Relaxed crystal structures

BaNi2Al (P6/mmm), relaxed in r2SCAN:
{"group": "P6/mmm", "cell": {"a": 4.164, "c": 6.13}, "sites": [["Ba", "1a", 0, 0, 0], ["Ni", "2d", "1/3", "2/3", 0.5], ["Al", "1b", 0, 0, 0.5]]}

BaNi2Al (Pmmn), relaxed in r2SCAN:
{"group": "Pmmn", "origin": 2, "cell": {"a": 6.79, "b": 4.172, "c": 6.01}, "sites": [["Ni", "4f", 0.0683, 0.25, 0.0885], ["Al", "2b", 0.25, 0.75, 0.0992], ["Ba", "2a", 0.25, 0.25, 0.6239]]}

BaNi2Al (Cmmm), relaxed in r2SCAN:
{"group": "Cmmm", "cell": {"a": 7.226, "b": 4.298, "c": 5.638}, "sites": [["Al", "2a", 0, 0, 0], ["Ni", "4g", 0.3309, 0, 0], ["Ba", "2c", 0.5, 0, 0.5]]}

BaNi2Al (C2/m), relaxed in r2SCAN:
{"group": "C2/m", "cell": {"a": 7.345, "b": 6.591, "c": 83.316, "beta": 89.91}, "sites": [["Al", "4i", 0.2203, 0, 0], ["Ni", "4g", 0, 0.2768, 0], ["Ni", "4i", -0.0005, 0, 0.0224], ["Al", "4i", 0.4996, 0, 0.0224], ["Ni", "8j", 0.2496, 0.2499, 0.0224], ["Al", "4i", 0.2196, 0, 0.0448], ["Al", "4i", 0.7787, 0, 0.0448], ["Ni", "8j", -0.0008, 0.2767, 0.0448], ["Ni", "4i", -0.0013, 0, 0.0672], ["Al", "4i", 0.4989, 0, 0.0672], ["Ni", "8j", 0.2488, 0.2501, 0.0672], ["Al", "4i", 0.2183, 0, 0.0897], ["Al", "4i", 0.7785, 0, 0.0898], ["Ni", "8j", -0.0015, 0.2772, 0.0895], ["Ni", "4i", -0.0015, 0, 0.1122], ["Al", "4i", 0.4971, 0, 0.1121], ["Ni", "8j", 0.2479, 0.2492, 0.1119], ["Al", "4i", 0.2329, 0, 0.1351], ["Al", "4i", 0.7642, 0, 0.1342], ["Ni", "8j", -0.0022, 0.263, 0.1341], ["Ni", "4i", -0.0034, 0, 0.1557], ["Ni", "4i", 0.4952, 0, 0.1558], ["Ni", "8j", 0.2462, 0.2595, 0.1552], ["Ba", "4i", 0.2416, 0, 0.1836], ["Ba", "4i", 0.7351, 0, 0.2211], ["Ba", "4i", 0.2329, 0, 0.2534], ["Ba", "4i", 0.7361, 0, 0.286], ["Ba", "4i", 0.2349, 0, 0.3188], ["Ba", "4i", 0.7362, 0, 0.3515], ["Ba", "4i", 0.2406, 0, 0.3845], ["Ba", "4i", 0.7432, 0, 0.4173], ["Ba", "4i", 0.244, 0, 0.4502], ["Ba", "4i", 0.7465, 0, 0.4835]]}

BaNi2Al (P2/m), relaxed in r2SCAN:
{"group": "P2/m", "cell": {"a": 6.774, "b": 4.119, "c": 125.654, "beta": 90.64}, "sites": [["Ba", "1a", 0, 0, 0], ["Ba", "1e", 0.5, 0.5, 0], ["Ba", "2m", 0.0416, 0, 0.696], ["Ba", "2m", 0.102, 0, 0.7561], ["Ba", "2m", 0.1158, 0, 0.8245], ["Ba", "2m", 0.1365, 0, 0.9283], ["Ba", "2m", 0.3567, 0, 0.0269], ["Ba", "2m", 0.3671, 0, 0.091], ["Ba", "2m", 0.3741, 0, 0.1256], ["Ba", "2m", 0.3881, 0, 0.1946], ["Ba", "2m", 0.4024, 0, 0.264], ["Ba", "2n", 0.0986, 0.5, 0.7255], ["Ba", "2n", 0.1089, 0.5, 0.79], ["Ba", "2n", 0.1227, 0.5, 0.8584], ["Ba", "2n", 0.1295, 0.5, 0.8932], ["Ba", "2n", 0.143, 0.5, 0.9627], ["Ba", "2n", 0.3609, 0.5, 0.0581], ["Ba", "2n", 0.3812, 0.5, 0.1604], ["Ba", "2n", 0.3952, 0.5, 0.2293], ["Ba", "2n", 0.454, 0.5, 0.3021], ["Ni", "2m", 0.0159, 0, 0.5185], ["Ni", "2m", 0.024, 0, 0.3508], ["Ni", "2m", 0.0854, 0, 0.5568], ["Ni", "2m", 0.1184, 0, 0.3903], ["Ni", "2m", 0.1745, 0, 0.5956], ["Ni", "2m", 0.2111, 0, 0.4292], ["Ni", "2m", 0.2694, 0, 0.6346], ["Ni", "2m", 0.2884, 0, 0.4677], ["Ni", "2m", 0.3044, 0, 0.3193], ["Ni", "2m", 0.3337, 0, 0.3384], ["Ni", "2m", 0.3363, 0, 0.5062], ["Ni", "2m", 0.3531, 0, 0.6747], ["Ni", "2m", 0.3629, 0, 0.5257], ["Ni", "2m", 0.3778, 0, 0.3577], ["Ni", "2m", 0.4002, 0, 0.5449], ["Ni", "2m", 0.4208, 0, 0.3773], ["Ni", "2m", 0.4375, 0, 0.5644], ["Ni", "2m", 0.4709, 0, 0.3967], ["Ni", "2m", 0.485, 0, 0.5837], ["Ni", "2n", 0.0164, 0.5, 0.5855], ["Ni", "2n", 0.0274, 0.5, 0.4341], ["Ni", "2n", 0.0665, 0.5, 0.6049], ["Ni", "2n", 0.0752, 0.5, 0.4537], ["Ni", "2n", 0.1097, 0.5, 0.6245], ["Ni", "2n", 0.1139, 0.5, 0.4734], ["Ni", "2n", 0.133, 0.5, 0.3238], ["Ni", "2n", 0.1548, 0.5, 0.6436], ["Ni", "2n", 0.1572, 0.5, 0.4934], ["Ni", "2n", 0.1872, 0.5, 0.6627], ["Ni", "2n", 0.1941, 0.5, 0.3625], ["Ni", "2n", 0.2052, 0.5, 0.6814], ["Ni", "2n", 0.2375, 0.5, 0.5342], ["Ni", "2n", 0.2855, 0.5, 0.4014], ["Ni", "2n", 0.3268, 0.5, 0.5736], ["Ni", "2n", 0.3796, 0.5, 0.4406], ["Ni", "2n", 0.4211, 0.5, 0.6127], ["Ni", "2n", 0.4642, 0.5, 0.4801], ["Ni", "2n", 0.4937, 0.5, 0.3485], ["Al", "1c", 0, 0, 0.5], ["Al", "1h", 0.5, 0.5, 0.5], ["Al", "2m", 0.0111, 0, 0.6695], ["Al", "2m", 0.0579, 0, 0.5375], ["Al", "2m", 0.0749, 0, 0.37], ["Al", "2m", 0.1382, 0, 0.5759], ["Al", "2m", 0.1702, 0, 0.4092], ["Al", "2m", 0.2312, 0, 0.6149], ["Al", "2m", 0.258, 0, 0.4481], ["Al", "2m", 0.3229, 0, 0.6542], ["Al", "2m", 0.3259, 0, 0.4866], ["Al", "2n", 0.1537, 0.5, 0.3436], ["Al", "2n", 0.1885, 0.5, 0.5145], ["Al", "2n", 0.2343, 0.5, 0.3824], ["Al", "2n", 0.2716, 0.5, 0.5542], ["Al", "2n", 0.3289, 0.5, 0.4215], ["Al", "2n", 0.3646, 0.5, 0.5934], ["Al", "2n", 0.4199, 0.5, 0.4608], ["Al", "2n", 0.4569, 0.5, 0.6323], ["Al", "2n", 0.474, 0.5, 0.329]]}

BaNi2Al (Cmme), relaxed in r2SCAN:
{"group": "Cmme", "cell": {"a": 5.276, "b": 6.55, "c": 113.008}, "sites": [["Ni", "4a", 0.25, 0, 0], ["Al", "4g", 0, 0.25, 0.0109], ["Ni", "4g", 0, 0.75, 0.0114], ["Ni", "8l", 0.25, 0, 0.023], ["Al", "4g", 0, 0.25, 0.0355], ["Al", "4g", 0, 0.75, 0.034], ["Ni", "8l", 0.25, 0, 0.0464], ["Ni", "4g", 0, 0.25, 0.058], ["Al", "4g", 0, 0.75, 0.0585], ["Ni", "8l", 0.25, 0, 0.0695], ["Al", "4g", 0, 0.25, 0.0804], ["Ni", "4g", 0, 0.75, 0.0809], ["Ni", "8l", 0.25, 0, 0.0925], ["Al", "4g", 0, 0.25, 0.105], ["Al", "4g", 0, 0.75, 0.1034], ["Ni", "8l", 0.25, 0, 0.1159], ["Ni", "4g", 0, 0.25, 0.1277], ["Al", "4g", 0, 0.75, 0.1279], ["Ni", "8l", 0.25, 0, 0.1389], ["Al", "4g", 0, 0.25, 0.1507], ["Ni", "4g", 0, 0.75, 0.1501], ["Ni", "8l", 0.25, 0, 0.1618], ["Al", "4g", 0, 0.75, 0.1714], ["Ba", "4g", 0, 0.25, 0.1879], ["Ba", "4g", 0, 0.75, 0.2223], ["Ba", "4g", 0, 0.25, 0.2548], ["Ba", "4g", 0, 0.75, 0.2876], ["Ba", "4g", 0, 0.25, 0.3203], ["Ba", "4g", 0, 0.75, 0.353], ["Ba", "4g", 0, 0.25, 0.3858], ["Ba", "4g", 0, 0.75, 0.4185], ["Ba", "4g", 0, 0.25, 0.4512], ["Ba", "4g", 0, 0.75, 0.4838]]}

BaNi2Al (Pnma), relaxed in r2SCAN:
{"group": "Pnma", "cell": {"a": 7.267, "b": 6.298, "c": 6.969}, "sites": [["Ba", "4c", -0.0107, 0.25, 0.1564], ["Ni", "8d", 0.1341, 0.071, 0.574], ["Al", "4c", 0.3386, 0.25, 0.8359]]}

BaNi2Al (Cmme), no spin, relaxed in r2SCAN:
{"group": "Cmme", "cell": {"a": 7.185, "b": 6.76, "c": 82.293}, "sites": [["Ni", "4a", 0.25, 0, 0], ["Ni", "4g", 0, 0.25, 0.0002], ["Al", "8n", 0.2661, 0.25, 0.0213], ["Ni", "8m", 0, 0.0124, 0.0222], ["Al", "4g", 0, 0.25, 0.0442], ["Ni", "4g", 0, 0.75, 0.0441], ["Ni", "8l", 0.25, 0, 0.0445], ["Al", "8n", 0.2829, 0.25, 0.0669], ["Ni", "8m", 0, 0.0282, 0.067], ["Al", "4g", 0, 0.25, 0.0897], ["Ni", "4g", 0, 0.75, 0.0898], ["Ni", "8l", 0.25, 0, 0.0894], ["Al", "8n", 0.2638, 0.25, 0.1126], ["Ni", "8m", 0, 0.0086, 0.1116], ["Ni", "4g", 0, 0.25, 0.1333], ["Ni", "4g", 0, 0.75, 0.1343], ["Ni", "8l", 0.25, 0, 0.134], ["Al", "8n", 0.274, 0.25, 0.1554], ["Ni", "8m", 0, 0.0299, 0.1558], ["Ba", "4g", 0, 0.25, 0.1897], ["Ba", "4g", 0, 0.75, 0.2296], ["Ba", "4g", 0, 0.25, 0.2618], ["Ba", "4g", 0, 0.75, 0.2924], ["Ba", "4g", 0, 0.25, 0.3243], ["Ba", "4g", 0, 0.75, 0.3564], ["Ba", "4g", 0, 0.25, 0.3883], ["Ba", "4g", 0, 0.75, 0.4202], ["Ba", "4g", 0, 0.25, 0.4522], ["Ba", "4g", 0, 0.75, 0.4841]]}

BaNi2Al (P21/m), relaxed in r2SCAN:
{"group": "P2_1/m", "cell": {"a": 7.829, "b": 4.117, "c": 23.291, "beta": 96.46}, "sites": [["Ba", "2e", 0.0321, 0.25, 0.2552], ["Ba", "2e", 0.133, 0.25, 0.5793], ["Ba", "2e", 0.3735, 0.25, 0.4222], ["Ba", "2e", 0.456, 0.25, 0.7525], ["Ni", "2e", 0.0467, 0.25, 0.1367], ["Ni", "2e", 0.3272, 0.25, 0.9678], ["Ni", "2e", 0.3819, 0.25, 0.144], ["Ni", "2e", 0.4542, 0.25, 0.8738], ["Ni", "2e", 0.6538, 0.25, 0.9622], ["Ni", "2e", 0.7138, 0.25, 0.1496], ["Ni", "2e", 0.8448, 0.25, 0.0511], ["Ni", "2e", 0.9858, 0.25, 0.9596], ["Al", "2e", 0.1417, 0.25, 0.8739], ["Al", "2e", 0.1758, 0.25, 0.0493], ["Al", "2e", 0.5314, 0.25, 0.0576], ["Al", "2e", 0.7798, 0.25, 0.8667]]}
